Relaxed structures from a DFT study of a free-standing (100) film of 6 cation layers cut from polar orthorhombic (Pca21) HfO2; polar axis c, with 2 HCl taken up on each face per 25 Å² cell

They can include metastable forms, forms that only their symmetry keeps from distorting, and reference structures, such as a clean host or a free molecule. Many lattices were held, and may come from another functional. Learned potentials proposed many of the starting structures, and made any amorphous part.

A film (4 Cl, 4 H, 12 Hf and 24 O atoms), relaxed in r2SCAN+rVV10:
44
Lattice="5.0147 0 0 0 5.0381 0 0 0 32" pbc="T T F"
Cl 0.345 3.088 7.008
Cl 2.905 0.193 7.479
H 3.084 2.811 7.563
H 0.578 0.976 7.907
O 2.776 2.695 8.475
O 0.443 0.654 8.821
Hf 1.295 3.825 9.21
Hf 3.669 1.288 9.658
O 4.758 3.053 10.182
O 2.354 4.999 10.604
O 2.379 2.491 10.906
O 4.711 0.526 11.351
Hf 3.71 3.769 11.903
Hf 1.365 1.257 12.239
O 0.375 3.048 12.784
O 2.73 5.036 13.265
O 2.732 2.518 13.492
O 0.376 0.538 13.988
Hf 1.369 3.77 14.524
Hf 3.706 1.255 14.859
O 4.696 3.062 15.394
O 2.343 5.034 15.897
O 2.343 2.515 16.103
O 4.696 0.543 16.606
Hf 3.706 3.773 17.141
Hf 1.369 1.251 17.476
O 0.377 3.057 18.011
O 2.733 5.036 18.508
O 2.73 2.516 18.735
O 0.376 0.528 19.215
Hf 1.365 3.775 19.761
Hf 3.71 1.249 20.097
O 4.712 3.044 20.649
O 2.38 5.009 21.094
O 2.355 2.479 21.396
O 4.759 0.533 21.818
Hf 3.669 3.806 22.342
Hf 1.295 1.304 22.79
O 0.444 3.172 23.179
O 2.777 0.175 23.525
H 0.579 3.494 24.092
H 3.086 0.291 24.437
Cl 2.905 2.711 24.521
Cl 0.346 0.567 24.992
